Relaxed structures from a DFT study of Al on Si's site next to interstitial Cu in SiO2 (P3221)

They can include metastable forms, forms that only their symmetry keeps from distorting, and reference structures, such as a clean host or a free molecule. Many lattices were held, and may come from another functional. Learned potentials proposed many of the starting structures, and made any amorphous part.

A supercell with the defect (1 Al, 1 Cu, 96 O and 47 Si atoms, charge +1, net moment 1 μB), relaxed in HSE06:
145
Lattice="-12.2981 4.2602 0 -2.4596 -12.7805 0 7.3788 4.2602 10.8321" pbc="T T T"
Si -3.622 -6.275 0.008
Si -13.43 -6.242 0.011
Si -8.526 -6.202 0.045
Si -11.031 -1.994 0.035
Si -6.138 -2.038 0.039
O -12.067 2.618 0.544
O -2.168 -6.023 0.644
O -4.642 -10.293 0.656
O -11.98 -6.041 0.68
O -7.066 -5.956 0.673
O -4.676 -1.794 0.658
O -9.569 -1.743 0.66
O -7.139 2.474 0.672
O -9.636 1.705 0.998
O -2.167 -11.002 1.147
O -2.198 -2.496 1.113
O -4.659 1.728 1.066
O -4.62 -6.757 1.18
O -9.506 -6.737 1.211
O -12.012 -2.481 1.22
O -7.149 -2.521 1.198
Si -11.071 2.003 1.662
Si -3.62 -10.787 1.8
Si -10.978 -6.555 1.827
Si -6.074 -6.503 1.822
Si -1.183 -6.496 1.828
Si -3.635 -2.271 1.799
Si -8.597 -2.232 1.845
Si -6.085 1.961 1.778
O 0.585 -3.608 2.236
O -11.478 -7.96 2.433
O -6.605 -7.895 2.429
O -4.135 -3.655 2.45
O -6.578 0.577 2.434
O -1.666 0.611 2.446
O -1.675 -7.891 2.48
O -9.209 -3.553 2.544
O 1.399 -1.212 2.882
O -3.541 -1.148 2.949
O -5.967 3.072 2.94
O -3.534 -9.678 2.981
O -10.947 -5.47 3.03
O -6.004 -5.408 3.004
O -1.165 -5.382 2.989
O -8.488 -1.117 2.996
Si -0.221 -4.177 3.519
Si -9.977 4.171 3.548
Si -7.512 -8.558 3.584
Si -2.612 -8.529 3.614
Si -5.061 -4.259 3.623
Si -7.505 -0.006 3.622
Si -2.62 -0.002 3.598
Si -10.028 -4.322 3.682
O -1.165 -3.037 4.172
O -3.574 1.142 4.206
O 1.341 1.05 4.163
O -8.426 1.158 4.238
O -8.474 -7.45 4.251
O -3.507 -7.412 4.33
O -5.977 -3.112 4.276
O 1.279 -7.62 4.567
O 0.812 -4.687 4.608
O -4.105 3.636 4.749
O -1.643 -9.198 4.768
O -9.018 -4.955 4.765
O -4.125 -4.891 4.775
O -6.568 -0.621 4.778
O -1.7 -0.574 4.797
O -9.094 3.619 4.777
Si 1.21 2.115 5.326
Si -8.509 -6.336 5.403
Si -3.625 -6.254 5.447
Al 1.435 -6.024 5.399
Si -6.007 -1.982 5.431
Si -1.17 -1.978 5.387
Si -8.538 2.242 5.417
Si -3.626 2.238 5.385
O 0.307 -1.76 6.001
O -4.532 -1.714 6.021
O -2.161 2.446 6.027
O 2.714 2.453 5.988
Cu 0.351 -8.414 6.135
O -7.085 -6.088 6.082
O -2.187 -5.976 6.126
O -9.318 -1.621 6.059
O -7.098 2.514 6.077
O 0.276 1.656 6.532
O -4.631 1.756 6.549
O -7.104 5.955 6.545
O -4.616 -6.762 6.604
O 0.281 -6.632 6.65
O -2.117 -2.491 6.592
O 2.75 -2.521 6.569
O -6.927 -2.488 6.656
Si 1.285 -2.263 7.179
Si -8.411 -2.205 7.223
Si -3.581 -2.237 7.216
Si -6.076 1.996 7.214
Si -1.174 1.97 7.201
Si 3.771 1.955 7.199
Si -6.068 -6.527 7.254
Si -1.201 -6.397 7.31
O -9.015 -3.605 7.792
O -4.135 -3.616 7.835
O 0.745 -3.63 7.844
O -1.554 -7.891 7.861
O -6.587 0.622 7.873
O -1.685 0.641 7.925
O 3.196 0.685 7.935
O -4.1 4.876 7.915
O 3.747 3.33 8.081
O 1.356 -1.132 8.335
O -1.019 3.155 8.276
O -6.013 -5.368 8.371
O -3.527 -1.141 8.402
O -5.995 3.117 8.368
O 3.926 -5.455 8.484
O -1.143 -5.325 8.484
Si 2.297 -8.437 8.917
Si -5.065 -4.228 9.004
Si -5.074 4.249 9.035
Si -0.105 4.257 8.994
Si -0.148 -4.187 9.066
Si -7.479 0.004 9.067
Si -2.635 0.015 9.072
Si 2.253 -0.021 9.061
O 1.378 -7.3 9.577
O -6.043 5.388 9.632
O -1.017 5.439 9.575
O -5.983 -3.089 9.672
O 3.842 -3.137 9.69
O -1.062 -3.036 9.699
O -3.588 1.149 9.702
O 1.302 1.095 9.714
O -4.116 -4.865 10.145
O 5.549 3.577 10.069
O 0.801 -4.827 10.199
O -6.517 -0.567 10.233
O 3.216 -0.646 10.182
O -4.174 3.641 10.221
O 0.761 3.6 10.178
O -1.706 -0.569 10.256
Si 1.298 -6.237 10.8
Si 6.161 2.263 10.771
Si -1.173 6.517 10.773
